Relaxed surfaces of VZrSi (P4/nmm)

Miller indices refer to the conventional cell with roughly a = 3.6 Å, c = 7.2 Å. A slab's termination, or an adsorbate's site, needn't be the most stable one. Unless it was free, the lattice is the bulk crystal's, which may come from another functional.

A (001) slab (4 Si, 4 V and 4 Zr atoms), relaxed in r2SCAN:
12
Lattice="3.6784 0 0 0 3.6784 0 0 0 27.4282" pbc="T T F"
Zr 0.92 0.92 7.672
Si 2.759 2.759 8.363
V 2.759 0.92 10.081
V 0.92 2.759 10.081
Si 0.92 0.92 11.851
Zr 2.759 2.759 12.703
Zr 0.92 0.92 14.725
Si 2.759 2.759 15.578
V 2.759 0.92 17.347
V 0.92 2.759 17.347
Si 0.92 0.92 19.066
Zr 2.759 2.759 19.756
